Relaxed structures: Pmc21 AlGaN2(100) [wurtzite (11-20)] on C2/c NdNbO4(010)

1 cell of AlGaN2(100) on 1 of NdNbO4(010), with [001] along [001]; the film is strained by +4.6% and −2.9% in the plane and −0.3% along its normal. The learned potential PET-MAD placed the film on the substrate, for up to three pairs of terminations. DFT then relaxed up to 6 Å on each side of the interface, with the rest of the substrate held and the rest of the film rigid, and the same atoms of each slab alone.

The interface (12 Al, 12 Ga, 24 N, 8 Nb, 8 Nd and 32 O atoms), relaxed in r2SCAN+rVV10:
96
Lattice="5.1568 0 0 0.4065 5.4473 0 0 0 53.76" pbc="T T F"
O 2.911 1.066 6.74
O 5.232 4.4 6.741
Nd 1.49 2.729 7.616
Nb 3.866 0.007 7.876
O 5.106 1.259 8.678
O 3.04 4.194 8.677
O 2.456 1.32 9.472
O 0.532 4.132 9.472
Nb 1.289 0.003 10.247
Nd 4.072 2.727 10.58
O 0.121 0.816 11.43
O 2.859 4.633 11.432
O 2.678 1.895 12.494
O 0.307 3.552 12.494
Nd 3.868 0 13.374
Nb 1.492 2.724 13.65
O 0.352 1.416 14.467
O 2.633 4.031 14.467
O 2.93 1.416 15.2
O 5.211 4.031 15.2
Nb 4.071 2.724 16.017
Nd 1.289 0 16.293
O 5.256 1.895 17.173
O 2.886 3.552 17.173
O 2.682 0.829 18.137
O 5.459 4.619 18.137
Nd 1.492 2.724 19.017
Nb 3.868 0 19.294
O 5.008 1.308 20.11
O 3.134 4.14 20.11
O 2.43 1.308 20.843
O 0.555 4.14 20.843
Nb 1.289 0 21.66
Nd 4.071 2.724 21.936
O 0.104 0.829 22.816
O 2.881 4.619 22.816
O 2.623 1.874 23.723
O 5.346 3.488 23.874
Nd 3.877 0.042 24.682
Nb 1.52 2.725 24.936
O 2.355 4.278 25.549
O 0.272 1.616 25.977
O 2.881 1.565 26.334
O 4.898 4.128 26.767
Nd 1.375 0.093 27.457
Nb 4.092 2.626 27.563
O 2.38 3.118 28.248
O 4.564 0.983 28.471
N 4.934 3.578 29.579
Al 1.664 3.614 29.829
N 2.464 5.323 29.772
Al 4.329 5.362 29.802
Ga 4.194 2.674 31.213
Ga 1.448 0.846 31.288
N 4.633 0.787 31.32
N 2.212 2.663 31.308
N 4.916 3.575 32.82
Al 1.67 3.578 32.866
N 2.46 5.318 32.869
Al 4.365 5.378 32.869
Ga 1.448 0.844 34.424
N 4.631 0.785 34.428
N 2.199 2.673 34.423
Ga 4.173 2.671 34.404
Al 1.661 3.57 35.984
N 4.913 3.573 35.984
N 2.461 5.319 35.984
Al 4.368 5.374 35.984
Ga 4.165 2.667 37.55
Ga 1.446 0.84 37.551
N 4.625 0.787 37.55
N 2.192 2.669 37.55
Al 1.661 3.57 39.116
N 4.913 3.573 39.116
N 2.461 5.319 39.117
Al 4.368 5.374 39.116
Ga 1.446 0.84 40.683
N 4.625 0.787 40.682
N 2.192 2.669 40.682
Ga 4.165 2.667 40.682
Al 1.655 3.573 42.242
N 4.906 3.576 42.245
N 2.457 5.313 42.244
Al 4.364 5.373 42.243
Ga 1.451 0.844 43.79
N 4.627 0.772 43.81
N 2.184 2.684 43.812
Ga 4.16 2.66 43.786
Al 1.652 3.596 45.406
N 4.905 3.566 45.39
N 2.478 5.31 45.381
Al 4.381 5.355 45.413
Ga 1.362 1.022 46.723
Ga 4.015 2.488 46.721
N 4.707 0.787 46.89
N 2.201 2.669 46.904

The strained slab of Pmc21 AlGaN2(100) [wurtzite (11-20)] alone (12 Al, 12 Ga and 24 N atoms), relaxed in r2SCAN+rVV10:
48
Lattice="5.1568 0 0 0.4065 5.4473 0 0 0 30.24" pbc="T T F"
N 4.982 3.556 6.524
N 2.473 5.292 6.535
Al 1.588 3.735 6.742
Al 4.242 5.172 6.735
Ga 1.455 0.838 8.041
Ga 4.195 2.637 8.026
N 4.633 0.761 8.079
N 2.223 2.645 8.094
N 4.919 3.55 9.647
Al 1.672 3.556 9.672
N 2.46 5.304 9.652
Al 4.37 5.352 9.671
Ga 1.455 0.823 11.217
N 4.636 0.765 11.221
N 2.206 2.651 11.224
Ga 4.178 2.651 11.213
Al 1.666 3.552 12.784
N 4.918 3.555 12.783
N 2.466 5.301 12.784
Al 4.373 5.356 12.784
N 4.63 0.769 14.35
Ga 4.17 2.649 14.349
Ga 1.451 0.822 14.35
N 2.197 2.651 14.35
Al 1.666 3.552 15.916
N 4.918 3.555 15.916
N 2.466 5.301 15.916
Al 4.373 5.356 15.916
Ga 1.451 0.822 17.483
N 4.63 0.769 17.482
Ga 4.17 2.649 17.481
N 2.197 2.651 17.482
Al 1.66 3.555 19.042
N 4.911 3.558 19.045
N 2.462 5.295 19.044
Al 4.37 5.355 19.042
Ga 1.456 0.826 20.59
N 4.632 0.754 20.61
Ga 4.165 2.642 20.586
N 2.189 2.666 20.611
N 4.91 3.548 22.19
Al 1.657 3.578 22.206
N 2.483 5.292 22.181
Al 4.386 5.337 22.212
Ga 1.367 1.004 23.523
Ga 4.02 2.47 23.52
N 4.712 0.768 23.69
N 2.206 2.651 23.704

The interface (12 Al, 12 Ga, 24 N, 8 Nb, 8 Nd and 32 O atoms), relaxed in r2SCAN+rVV10:
96
Lattice="5.1568 0 0 0.4065 5.4473 0 0 0 53.76" pbc="T T F"
O 2.911 1.066 6.694
O 5.232 4.4 6.694
Nd 1.49 2.729 7.569
Nb 3.866 0.007 7.829
O 5.106 1.259 8.632
O 3.04 4.194 8.63
O 2.456 1.32 9.425
O 0.532 4.132 9.425
Nb 1.289 0.003 10.2
Nd 4.072 2.727 10.533
O 0.121 0.816 11.383
O 2.859 4.633 11.385
O 2.678 1.895 12.447
O 0.307 3.552 12.447
Nd 3.868 0 13.327
Nb 1.492 2.724 13.603
O 0.352 1.416 14.42
O 2.633 4.031 14.42
O 2.93 1.416 15.153
O 5.211 4.031 15.153
Nb 4.071 2.724 15.97
Nd 1.289 0 16.246
O 5.256 1.895 17.126
O 2.886 3.552 17.126
O 2.682 0.829 18.09
O 5.459 4.619 18.09
Nd 1.492 2.724 18.97
Nb 3.868 0 19.247
O 5.008 1.308 20.063
O 3.134 4.14 20.063
O 2.43 1.308 20.796
O 0.555 4.14 20.796
Nb 1.289 0 21.613
Nd 4.071 2.724 21.889
O 0.104 0.829 22.769
O 2.881 4.619 22.769
O 2.63 1.87 23.674
O 5.356 3.501 23.813
Nd 3.874 0.034 24.636
Nb 1.513 2.717 24.879
O 2.377 4.251 25.517
O 0.272 1.583 25.88
O 2.866 1.55 26.293
O 4.934 4.111 26.731
Nd 1.351 0.079 27.421
Nb 4.05 2.627 27.49
O 2.379 3.184 28.173
O 4.578 1.033 28.393
N 4.849 3.551 29.641
N 2.386 5.434 29.79
Ga 4.293 5.385 29.831
Ga 1.61 3.652 29.863
Al 4.171 2.692 31.234
Al 1.439 0.896 31.297
N 4.697 0.896 31.311
N 2.264 2.619 31.309
N 4.827 3.552 32.831
Ga 1.649 3.617 32.874
N 2.388 5.444 32.874
Ga 4.359 5.442 32.873
Al 1.448 0.897 34.431
N 4.7 0.903 34.429
N 2.251 2.637 34.426
Al 4.16 2.702 34.413
Ga 1.645 3.613 35.989
N 4.824 3.559 35.988
N 2.391 5.442 35.988
Ga 4.364 5.44 35.987
Al 1.453 0.895 37.554
N 4.706 0.898 37.554
N 2.253 2.644 37.554
Al 4.16 2.699 37.554
Ga 1.645 3.613 39.121
N 4.824 3.559 39.12
N 2.391 5.442 39.12
Ga 4.364 5.44 39.119
Al 1.453 0.895 40.686
N 4.706 0.898 40.686
N 2.253 2.644 40.687
Al 4.16 2.699 40.686
N 4.831 3.556 42.248
N 2.4 5.442 42.245
Ga 1.65 3.613 42.25
Ga 4.372 5.439 42.252
Al 1.459 0.897 43.794
N 4.706 0.894 43.818
N 2.244 2.648 43.817
Al 4.156 2.694 43.792
Ga 1.65 3.626 45.426
N 4.828 3.557 45.387
N 2.421 5.43 45.374
Ga 4.389 5.429 45.438
Al 1.38 1.074 46.719
Al 4.033 2.514 46.72
N 4.777 0.902 46.934
N 2.266 2.629 46.926

The strained slab of Pmc21 AlGaN2(100) [wurtzite (11-20)] alone (12 Al, 12 Ga and 24 N atoms), relaxed in r2SCAN+rVV10:
48
Lattice="5.1568 0 0 0.4065 5.4473 0 0 0 30.24" pbc="T T F"
N 4.897 3.544 6.546
N 2.395 5.409 6.535
Ga 1.555 3.763 6.705
Ga 4.213 5.248 6.706
Al 1.44 0.893 8.029
N 4.694 0.875 8.048
Al 4.167 2.664 8.021
N 2.267 2.608 8.058
N 4.819 3.525 9.633
Ga 1.641 3.595 9.643
N 2.376 5.432 9.632
Ga 4.351 5.413 9.644
Al 1.441 0.875 11.194
N 4.692 0.878 11.195
N 2.243 2.615 11.197
Al 4.151 2.677 11.192
N 4.816 3.536 12.758
Ga 1.637 3.59 12.759
N 2.383 5.418 12.758
Ga 4.356 5.417 12.757
Al 1.445 0.872 14.324
N 4.698 0.875 14.324
N 2.245 2.621 14.325
Al 4.153 2.676 14.324
N 4.816 3.536 15.89
Ga 1.637 3.59 15.891
N 2.383 5.418 15.89
Ga 4.356 5.417 15.89
Al 1.445 0.872 17.457
N 4.698 0.875 17.456
N 2.245 2.621 17.457
Al 4.153 2.676 17.456
N 4.823 3.533 19.018
Ga 1.642 3.59 19.021
N 2.392 5.419 19.016
Ga 4.364 5.416 19.022
Al 1.451 0.874 20.564
N 4.698 0.871 20.588
N 2.236 2.625 20.587
Al 4.148 2.671 20.563
N 2.413 5.407 22.144
N 4.82 3.533 22.157
Ga 1.642 3.603 22.196
Ga 4.382 5.405 22.208
Al 1.372 1.051 23.489
Al 4.025 2.49 23.49
N 4.769 0.879 23.704
N 2.258 2.606 23.696
